Relaxed structures: Cmcm DyCl3(010) on F-43m CdS(110)

3 cells of DyCl3(010) on 4 of CdS(110), with [001] along [1-10]; the film is strained by +3.5% and −2.1% in the plane and −1.0% along its normal. The learned potential PET-MAD placed the film on the substrate, for up to three pairs of terminations. DFT then relaxed up to 6 Å on each side of the interface, with the rest of the substrate held and the rest of the film rigid, and the same atoms of each slab alone.

The interface (44 Cd, 72 Cl, 24 Dy and 44 S atoms), relaxed in r2SCAN+rVV10:
184
Lattice="8.2902 0 0 0 11.7241 0 0 0 60.48" pbc="T T F"
S 2.08 1.59 7.736
S 6.225 1.59 7.736
S 2.08 7.452 7.736
S 6.225 7.452 7.736
Cd 0.007 0.443 8.384
Cd 4.152 0.443 8.384
Cd 0.007 6.305 8.384
Cd 4.152 6.305 8.384
Cd 2.078 2.964 9.833
Cd 6.223 2.964 9.833
Cd 2.078 8.827 9.833
Cd 6.223 8.827 9.833
S 0.005 4.418 10.002
S 4.151 4.418 10.002
S 0.005 10.28 10.002
S 4.151 10.28 10.002
S 2.076 1.511 11.973
S 6.221 1.511 11.973
S 2.076 7.373 11.973
S 6.221 7.373 11.973
Cd 0.003 0.048 12.067
Cd 4.149 0.048 12.067
Cd 0.003 5.91 12.067
Cd 4.149 5.91 12.067
Cd 2.072 2.931 14.077
Cd 6.218 2.931 14.077
S 0 4.396 14.077
S 4.145 4.396 14.077
Cd 2.072 8.793 14.077
Cd 6.218 8.793 14.077
S 0 10.258 14.077
S 4.145 10.258 14.077
Cd 0 0 16.15
Cd 4.145 0 16.15
S 2.072 1.466 16.15
S 6.218 1.466 16.15
Cd 0 5.862 16.15
Cd 4.145 5.862 16.15
S 2.072 7.327 16.15
S 6.218 7.327 16.15
Cd 2.072 2.931 18.223
Cd 6.218 2.931 18.223
S 0 4.396 18.223
S 4.145 4.396 18.223
Cd 2.072 8.793 18.223
Cd 6.218 8.793 18.223
S 0 10.258 18.223
S 4.145 10.258 18.223
Cd 0 0 20.295
Cd 4.145 0 20.295
S 2.072 1.466 20.295
S 6.218 1.466 20.295
Cd 0 5.862 20.295
Cd 4.145 5.862 20.295
S 2.072 7.327 20.295
S 6.218 7.327 20.295
Cd 2.072 2.931 22.368
Cd 6.218 2.931 22.368
S 0 4.396 22.368
S 4.145 4.396 22.368
Cd 2.072 8.793 22.368
Cd 6.218 8.793 22.368
S 0 10.258 22.368
S 4.145 10.258 22.368
Cd 4.138 0.046 24.383
Cd 8.284 0.038 24.394
Cd 4.138 5.901 24.389
Cd 8.284 5.87 24.419
S 2.064 1.508 24.467
S 6.213 1.505 24.464
S 6.219 7.35 24.453
S 2.057 7.351 24.453
S 4.13 10.236 26.418
S 4.128 4.415 26.46
S 8.275 4.416 26.513
S 8.275 10.291 26.473
Cd 2.059 2.951 26.602
Cd 6.2 2.954 26.593
Cd 2.035 8.803 26.573
Cd 6.224 8.804 26.571
Cd 4.123 0.364 28.055
Cd 8.269 0.424 28.142
Cd 4.127 6.29 28.089
Cd 8.27 6.246 28.218
S 2.085 1.568 28.697
S 6.162 1.572 28.686
S 2.062 7.469 28.694
S 6.189 7.472 28.692
Cl 8.226 5.3 31.335
Cl 8.232 1.377 31.442
Cl 8.228 9.23 31.38
Cl 2.558 3.363 32.095
Cl 5.606 3.361 32.094
Cl 2.561 7.25 32.136
Cl 5.598 7.249 32.131
Cl 2.559 11.151 32.093
Cl 5.604 11.152 32.091
Dy 8.227 3.346 33.193
Dy 8.225 7.267 33.169
Dy 8.226 11.156 33.218
Dy 4.081 1.397 33.393
Dy 4.08 5.3 33.443
Dy 4.08 9.205 33.431
Cl 1.478 1.399 34.491
Cl 6.686 1.399 34.49
Cl 1.46 5.303 34.483
Cl 6.699 5.303 34.481
Cl 1.469 9.204 34.496
Cl 6.691 9.204 34.496
Cl 4.083 3.336 35.235
Cl 4.081 11.173 35.225
Cl 4.08 7.254 35.26
Cl 8.225 3.358 37.193
Cl 8.225 7.266 37.193
Cl 8.225 11.174 37.193
Cl 2.551 1.403 37.928
Cl 5.609 1.409 37.929
Cl 2.551 5.311 37.928
Cl 5.609 5.317 37.929
Cl 2.551 9.219 37.928
Cl 5.609 9.225 37.929
Dy 8.226 1.405 39.014
Dy 8.226 5.313 39.014
Dy 8.226 9.221 39.014
Dy 4.08 3.36 39.222
Dy 4.08 7.268 39.222
Dy 4.08 11.176 39.222
Cl 1.464 3.363 40.307
Cl 6.697 3.356 40.307
Cl 1.464 7.271 40.307
Cl 6.697 7.264 40.307
Cl 1.464 11.179 40.307
Cl 6.697 11.172 40.307
Cl 4.082 1.405 41.041
Cl 4.082 5.313 41.041
Cl 4.082 9.221 41.041
Cl 8.225 1.404 43.034
Cl 8.225 5.312 43.034
Cl 8.225 9.22 43.034
Cl 2.551 3.357 43.769
Cl 5.609 3.363 43.77
Cl 2.551 7.265 43.769
Cl 5.609 7.271 43.77
Cl 2.551 11.173 43.769
Cl 5.609 11.179 43.77
Dy 8.226 3.359 44.855
Dy 8.226 7.267 44.855
Dy 8.226 11.175 44.855
Dy 4.08 1.406 45.063
Dy 4.08 5.314 45.063
Dy 4.08 9.222 45.063
Cl 1.464 1.409 46.149
Cl 6.697 1.402 46.148
Cl 1.464 5.317 46.149
Cl 6.697 5.31 46.148
Cl 1.464 9.225 46.149
Cl 6.697 9.218 46.148
Cl 4.082 3.359 46.882
Cl 4.082 7.267 46.882
Cl 4.082 11.175 46.882
Cl 8.226 3.355 48.845
Cl 8.226 7.263 48.845
Cl 8.226 11.171 48.845
Cl 2.552 1.407 49.6
Cl 5.609 1.408 49.609
Cl 2.552 5.315 49.6
Cl 5.609 5.316 49.609
Cl 2.552 9.223 49.6
Cl 5.609 9.224 49.609
Dy 8.222 1.403 50.654
Dy 8.222 5.311 50.654
Dy 8.222 9.219 50.654
Dy 4.076 3.361 50.925
Dy 4.076 7.269 50.925
Dy 4.076 11.177 50.925
Cl 1.451 3.355 51.997
Cl 6.709 3.356 51.995
Cl 1.451 7.263 51.997
Cl 6.709 7.264 51.995
Cl 1.451 11.171 51.997
Cl 6.709 11.172 51.995
Cl 4.085 1.407 52.727
Cl 4.085 5.315 52.727
Cl 4.085 9.223 52.727

The strained slab of Cmcm DyCl3(010) alone (72 Cl and 24 Dy atoms), relaxed in r2SCAN+rVV10:
96
Lattice="8.2902 0 0 0 11.7241 0 0 0 34.56" pbc="T T F"
Cl 8.221 1.402 6.604
Cl 8.221 5.309 6.603
Cl 8.223 9.218 6.603
Cl 2.555 3.356 7.327
Cl 5.597 3.355 7.327
Cl 2.556 7.264 7.326
Cl 5.598 7.263 7.327
Cl 2.556 11.171 7.327
Cl 5.598 11.172 7.327
Dy 8.221 3.356 8.406
Dy 8.222 7.264 8.405
Dy 8.222 11.172 8.406
Dy 4.076 1.401 8.653
Dy 4.076 5.31 8.654
Dy 4.077 9.217 8.654
Cl 1.465 1.401 9.713
Cl 6.687 1.401 9.713
Cl 1.465 5.31 9.713
Cl 6.687 5.31 9.713
Cl 1.466 9.218 9.712
Cl 6.688 9.217 9.713
Cl 4.075 3.355 10.467
Cl 4.076 7.263 10.468
Cl 4.077 11.172 10.467
Cl 8.22 3.355 12.433
Cl 8.22 7.263 12.433
Cl 8.22 11.171 12.433
Cl 2.547 1.401 13.167
Cl 5.604 1.406 13.169
Cl 2.547 5.309 13.167
Cl 5.604 5.314 13.169
Cl 2.547 9.217 13.167
Cl 5.604 9.222 13.169
Dy 8.221 1.403 14.254
Dy 8.221 5.311 14.254
Dy 8.221 9.219 14.254
Dy 4.075 3.357 14.461
Dy 4.075 7.265 14.461
Dy 4.075 11.173 14.461
Cl 1.46 3.361 15.547
Cl 6.692 3.353 15.546
Cl 1.46 7.269 15.547
Cl 6.692 7.261 15.546
Cl 1.46 11.177 15.547
Cl 6.692 11.169 15.546
Cl 4.077 1.402 16.281
Cl 4.077 5.31 16.281
Cl 4.077 9.218 16.281
Cl 8.22 1.401 18.274
Cl 8.22 5.309 18.274
Cl 8.22 9.217 18.274
Cl 2.547 3.355 19.009
Cl 5.604 3.36 19.01
Cl 2.547 7.263 19.009
Cl 5.604 7.268 19.01
Cl 2.547 11.171 19.009
Cl 5.604 11.176 19.01
Dy 8.221 3.357 20.095
Dy 8.221 7.265 20.095
Dy 8.221 11.173 20.095
Dy 4.075 1.403 20.302
Dy 4.075 5.311 20.302
Dy 4.075 9.219 20.302
Cl 1.46 1.407 21.388
Cl 6.692 1.399 21.387
Cl 1.46 5.315 21.388
Cl 6.692 5.307 21.387
Cl 1.46 9.223 21.388
Cl 6.692 9.215 21.387
Cl 4.077 3.356 22.122
Cl 4.077 7.264 22.122
Cl 4.077 11.172 22.122
Cl 8.222 3.352 24.085
Cl 8.222 7.26 24.085
Cl 8.222 11.168 24.085
Cl 2.547 1.405 24.84
Cl 5.605 1.406 24.848
Cl 2.547 5.313 24.84
Cl 5.605 5.314 24.848
Cl 2.547 9.221 24.84
Cl 5.605 9.222 24.848
Dy 8.217 1.4 25.894
Dy 8.217 5.308 25.894
Dy 8.217 9.216 25.894
Dy 4.072 3.358 26.164
Dy 4.072 7.266 26.164
Dy 4.072 11.174 26.164
Cl 1.447 3.353 27.236
Cl 6.704 3.353 27.235
Cl 1.447 7.261 27.236
Cl 6.704 7.261 27.235
Cl 1.447 11.169 27.236
Cl 6.704 11.169 27.235
Cl 4.08 1.405 27.967
Cl 4.08 5.313 27.967
Cl 4.08 9.221 27.967
